Relaxed structures from a DFT study of CH3 adsorbed on Ir(111) precovered with 7.8 CH3 per nm²

They can include metastable forms and reference structures, such as a clean host or a free molecule. Learned potentials proposed many of the starting structures, and made any amorphous part.

A slab (C9H27Ir96), relaxed in rev-vdW-DF2 with the first 64 atoms held:
132
Lattice="10.9144 0 0 -5.4572 9.4522 0 0 0 27.5" pbc="T T F"
Ir 1.364 0.788 6
Ir 4.093 0.788 6
Ir 6.822 0.788 6
Ir 9.55 0.788 6
Ir 0 3.151 6
Ir 2.729 3.151 6
Ir 5.457 3.151 6
Ir 8.186 3.151 6
Ir -1.364 5.514 6
Ir 1.364 5.514 6
Ir 4.093 5.514 6
Ir 6.822 5.514 6
Ir -2.729 7.877 6
Ir 0 7.877 6
Ir 2.729 7.877 6
Ir 5.457 7.877 6
Ir 0 0 8.228
Ir 2.729 0 8.228
Ir 5.457 0 8.228
Ir 8.186 0 8.228
Ir -1.364 2.363 8.228
Ir 1.364 2.363 8.228
Ir 4.093 2.363 8.228
Ir 6.822 2.363 8.228
Ir -2.729 4.726 8.228
Ir 0 4.726 8.228
Ir 2.729 4.726 8.228
Ir 5.457 4.726 8.228
Ir -4.093 7.089 8.228
Ir -1.364 7.089 8.228
Ir 1.364 7.089 8.228
Ir 4.093 7.089 8.228
Ir 0 1.575 10.456
Ir 2.729 1.575 10.456
Ir 5.457 1.575 10.456
Ir 8.186 1.575 10.456
Ir -1.364 3.938 10.456
Ir 1.364 3.938 10.456
Ir 4.093 3.938 10.456
Ir 6.822 3.938 10.456
Ir -2.729 6.301 10.456
Ir 0 6.301 10.456
Ir 2.729 6.301 10.456
Ir 5.457 6.301 10.456
Ir -4.093 8.665 10.456
Ir -1.364 8.665 10.456
Ir 1.364 8.665 10.456
Ir 4.093 8.665 10.456
Ir 1.364 0.788 12.684
Ir 4.093 0.788 12.684
Ir 6.822 0.788 12.684
Ir 9.55 0.788 12.684
Ir 0 3.151 12.684
Ir 2.729 3.151 12.684
Ir 5.457 3.151 12.684
Ir 8.186 3.151 12.684
Ir -1.364 5.514 12.684
Ir 1.364 5.514 12.684
Ir 4.093 5.514 12.684
Ir 6.822 5.514 12.684
Ir -2.729 7.877 12.684
Ir 0 7.877 12.684
Ir 2.729 7.877 12.684
Ir 5.457 7.877 12.684
Ir 10.905 0.003 14.92
Ir 6.831 2.324 14.937
Ir 9.548 2.331 14.927
Ir 1.365 2.351 14.895
Ir 4.119 2.359 14.923
Ir -2.721 4.723 14.886
Ir -0.001 4.745 14.892
Ir 2.741 4.73 14.884
Ir 5.458 4.707 14.874
Ir -4.073 7.085 14.877
Ir 1.347 7.115 14.934
Ir 4.088 7.115 14.886
Ir -2.695 9.442 14.898
Ir -1.352 7.094 14.952
Ir 0.013 9.446 14.979
Ir 2.727 9.449 14.97
Ir 2.746 1.588 17.027
Ir -1.342 3.93 17.02
Ir 1.376 3.936 17.011
Ir 6.817 3.931 17.023
Ir 2.733 6.309 17.022
Ir 5.463 6.29 16.993
Ir -4.077 8.651 17.021
Ir 0.074 1.583 17.179
Ir 5.444 1.61 17.203
Ir 8.226 1.61 17.201
Ir 4.076 3.989 17.173
Ir -2.765 6.25 17.168
Ir 0.02 6.248 17.196
Ir -1.405 8.65 17.193
Ir 1.38 8.65 17.208
Ir 4.146 8.627 17.189
C 0.702 1.768 19.21
C 8.498 2.096 19.25
C 3.775 4.506 19.215
C -3.229 5.815 19.206
C 4.556 8.264 19.246
C -1.965 8.674 19.244
C 5.293 1.881 19.293
C 0.125 5.707 19.252
C 1.469 8.505 19.315
H 1.794 1.653 19.359
H 9.014 3.061 19.404
H 7.255 4.806 19.359
H 3.236 5.46 19.357
H -3.057 8.667 19.403
H -0.515 4.845 19.489
H 5.625 8.376 19.482
H 4.245 1.947 19.605
H 0.421 2.754 19.606
H 5.78 2.814 19.598
H 1.149 5.455 19.559
H 6.96 6.543 19.596
H 4.251 7.256 19.556
H 1.994 7.594 19.623
H 3.889 0.121 19.717
H 9.11 1.327 19.727
H 7.524 2.159 19.74
H 3.179 3.721 19.703
H 4.751 4.606 19.713
H -1.563 7.783 19.735
H 0.451 8.479 19.711
H 2 9.372 19.715
H 0.212 0.979 19.792
H 5.773 1.034 19.791
H -2.301 5.867 19.787
H -0.21 6.569 19.842
H 3.987 8.993 19.834

A slab (C9H27Ir96), relaxed in rev-vdW-DF2 with the first 64 atoms held:
132
Lattice="10.9144 0 0 -5.4572 9.4522 0 0 0 27.5" pbc="T T F"
Ir 1.364 0.788 6
Ir 4.093 0.788 6
Ir 6.822 0.788 6
Ir 9.55 0.788 6
Ir 0 3.151 6
Ir 2.729 3.151 6
Ir 5.457 3.151 6
Ir 8.186 3.151 6
Ir -1.364 5.514 6
Ir 1.364 5.514 6
Ir 4.093 5.514 6
Ir 6.822 5.514 6
Ir -2.729 7.877 6
Ir 0 7.877 6
Ir 2.729 7.877 6
Ir 5.457 7.877 6
Ir 0 0 8.228
Ir 2.729 0 8.228
Ir 5.457 0 8.228
Ir 8.186 0 8.228
Ir -1.364 2.363 8.228
Ir 1.364 2.363 8.228
Ir 4.093 2.363 8.228
Ir 6.822 2.363 8.228
Ir -2.729 4.726 8.228
Ir 0 4.726 8.228
Ir 2.729 4.726 8.228
Ir 5.457 4.726 8.228
Ir -4.093 7.089 8.228
Ir -1.364 7.089 8.228
Ir 1.364 7.089 8.228
Ir 4.093 7.089 8.228
Ir 0 1.575 10.456
Ir 2.729 1.575 10.456
Ir 5.457 1.575 10.456
Ir 8.186 1.575 10.456
Ir -1.364 3.938 10.456
Ir 1.364 3.938 10.456
Ir 4.093 3.938 10.456
Ir 6.822 3.938 10.456
Ir -2.729 6.301 10.456
Ir 0 6.301 10.456
Ir 2.729 6.301 10.456
Ir 5.457 6.301 10.456
Ir -4.093 8.665 10.456
Ir -1.364 8.665 10.456
Ir 1.364 8.665 10.456
Ir 4.093 8.665 10.456
Ir 1.364 0.788 12.684
Ir 4.093 0.788 12.684
Ir 6.822 0.788 12.684
Ir 9.55 0.788 12.684
Ir 0 3.151 12.684
Ir 2.729 3.151 12.684
Ir 5.457 3.151 12.684
Ir 8.186 3.151 12.684
Ir -1.364 5.514 12.684
Ir 1.364 5.514 12.684
Ir 4.093 5.514 12.684
Ir 6.822 5.514 12.684
Ir -2.729 7.877 12.684
Ir 0 7.877 12.684
Ir 2.729 7.877 12.684
Ir 5.457 7.877 12.684
Ir -4.086 7.085 14.85
Ir 10.897 0.009 14.912
Ir 1.361 2.349 14.894
Ir 9.538 2.33 14.926
Ir 4.133 2.36 14.928
Ir 0.001 4.737 14.893
Ir 2.748 4.722 14.895
Ir 5.464 4.693 14.911
Ir 8.179 4.698 14.887
Ir -1.335 7.103 14.91
Ir 1.355 7.113 14.926
Ir 4.087 7.108 14.888
Ir -2.696 9.45 14.889
Ir 5.479 0.004 14.978
Ir 8.18 0.004 14.978
Ir 6.83 2.342 14.977
Ir 2.737 1.578 17.02
Ir -1.35 3.93 17.021
Ir 1.371 3.933 17.011
Ir -2.727 6.294 17
Ir 2.731 6.297 17.023
Ir 5.471 6.299 16.999
Ir -4.078 8.651 17.006
Ir 0.059 1.586 17.183
Ir 5.431 1.583 17.203
Ir 8.221 1.594 17.209
Ir 4.06 3.972 17.188
Ir 6.84 3.99 17.194
Ir -0.003 6.247 17.188
Ir -1.411 8.64 17.194
Ir 1.383 8.621 17.203
Ir 4.153 8.621 17.187
C 0.605 1.775 19.233
C 3.631 4.334 19.241
C 6.997 4.635 19.227
C -0.099 5.675 19.236
C 4.648 8.165 19.218
C -2.039 8.441 19.228
C 5.114 1.6 19.295
C 8.411 1.86 19.298
C 1.534 8.324 19.293
H 1.694 1.705 19.406
H -0.695 4.761 19.407
H 3.143 5.309 19.417
H 5.709 8.352 19.45
H 4.047 1.536 19.545
H 8.893 2.814 19.546
H 8.015 4.96 19.487
H 6.312 5.465 19.458
H 4.431 7.118 19.479
H -2.417 7.433 19.454
H 2.125 7.433 19.54
H -2.827 9.161 19.495
H 0.273 2.745 19.628
H 2.963 3.556 19.635
H 0.908 5.49 19.634
H 5.634 0.751 19.744
H 9.028 1.06 19.71
H 5.497 2.534 19.708
H 0.535 8.184 19.707
H 2.007 9.198 19.745
H 0.126 0.966 19.795
H 7.417 1.837 19.751
H 4.574 4.329 19.799
H -0.573 6.49 19.796
H 6.745 3.778 19.865
H -1.168 8.647 19.864
H 4.027 8.804 19.858

A slab (C9H27Ir96), relaxed in rev-vdW-DF2 with the first 64 atoms held:
132
Lattice="10.9144 0 0 -5.4572 9.4522 0 0 0 27.5" pbc="T T F"
Ir 1.364 0.788 6
Ir 4.093 0.788 6
Ir 6.822 0.788 6
Ir 9.55 0.788 6
Ir 0 3.151 6
Ir 2.729 3.151 6
Ir 5.457 3.151 6
Ir 8.186 3.151 6
Ir -1.364 5.514 6
Ir 1.364 5.514 6
Ir 4.093 5.514 6
Ir 6.822 5.514 6
Ir -2.729 7.877 6
Ir 0 7.877 6
Ir 2.729 7.877 6
Ir 5.457 7.877 6
Ir 0 0 8.228
Ir 2.729 0 8.228
Ir 5.457 0 8.228
Ir 8.186 0 8.228
Ir -1.364 2.363 8.228
Ir 1.364 2.363 8.228
Ir 4.093 2.363 8.228
Ir 6.822 2.363 8.228
Ir -2.729 4.726 8.228
Ir 0 4.726 8.228
Ir 2.729 4.726 8.228
Ir 5.457 4.726 8.228
Ir -4.093 7.089 8.228
Ir -1.364 7.089 8.228
Ir 1.364 7.089 8.228
Ir 4.093 7.089 8.228
Ir 0 1.575 10.456
Ir 2.729 1.575 10.456
Ir 5.457 1.575 10.456
Ir 8.186 1.575 10.456
Ir -1.364 3.938 10.456
Ir 1.364 3.938 10.456
Ir 4.093 3.938 10.456
Ir 6.822 3.938 10.456
Ir -2.729 6.301 10.456
Ir 0 6.301 10.456
Ir 2.729 6.301 10.456
Ir 5.457 6.301 10.456
Ir -4.093 8.665 10.456
Ir -1.364 8.665 10.456
Ir 1.364 8.665 10.456
Ir 4.093 8.665 10.456
Ir 1.364 0.788 12.684
Ir 4.093 0.788 12.684
Ir 6.822 0.788 12.684
Ir 9.55 0.788 12.684
Ir 0 3.151 12.684
Ir 2.729 3.151 12.684
Ir 5.457 3.151 12.684
Ir 8.186 3.151 12.684
Ir -1.364 5.514 12.684
Ir 1.364 5.514 12.684
Ir 4.093 5.514 12.684
Ir 6.822 5.514 12.684
Ir -2.729 7.877 12.684
Ir 0 7.877 12.684
Ir 2.729 7.877 12.684
Ir 5.457 7.877 12.684
Ir 6.822 2.326 14.922
Ir 1.379 2.374 14.899
Ir 4.12 2.364 14.917
Ir 9.538 2.352 14.889
Ir -2.711 4.737 14.887
Ir 0.018 4.744 14.931
Ir 2.727 4.718 14.919
Ir 5.451 4.706 14.875
Ir -4.069 7.08 14.873
Ir 1.347 7.103 14.943
Ir 4.079 7.099 14.885
Ir -2.689 9.443 14.908
Ir 5.449 9.442 14.888
Ir -1.346 7.092 14.961
Ir 0.016 9.445 14.982
Ir 2.723 9.442 14.956
Ir 0.022 1.555 17.014
Ir 2.734 1.57 17.027
Ir -1.35 3.931 17.024
Ir 6.829 3.93 17.01
Ir 2.727 6.3 17.04
Ir 5.466 6.296 16.985
Ir -4.079 8.669 17.019
Ir 5.459 1.608 17.2
Ir 8.232 1.614 17.178
Ir 1.367 3.881 17.192
Ir 4.11 3.99 17.172
Ir -2.771 6.266 17.172
Ir 0.007 6.274 17.202
Ir 4.16 8.636 17.182
Ir -1.404 8.67 17.203
Ir 1.414 8.655 17.206
C 8.693 2.155 19.189
C 1.339 3.298 19.239
C 4.118 4.616 19.209
C -3.265 5.853 19.207
C 4.763 8.45 19.221
C 5.437 1.851 19.299
H 8.941 3.226 19.328
C -0.037 6.042 19.301
C 1.675 8.51 19.298
C -1.906 8.895 19.261
H 7.291 4.819 19.372
H 3.418 5.449 19.403
H 5.826 8.699 19.393
H 2.969 0.358 19.454
H 2.032 2.469 19.459
H 5.117 4.935 19.532
H 9.549 1.579 19.563
H 5.931 2.787 19.586
H 0.335 2.985 19.552
H -0.522 5.1 19.582
H 6.865 6.534 19.567
H 4.591 7.428 19.589
H 2.274 7.633 19.571
H -2.494 8.046 19.619
H 4.406 1.879 19.666
H 0.984 6.039 19.695
H -0.589 6.879 19.737
H 2.179 9.4 19.679
H 5.957 1.009 19.759
H 7.804 1.955 19.801
H 3.798 3.76 19.812
H 1.645 4.168 19.832
H -2.359 5.981 19.808
H 0.691 8.41 19.761
H -0.976 8.971 19.835
H 4.158 9.148 19.812
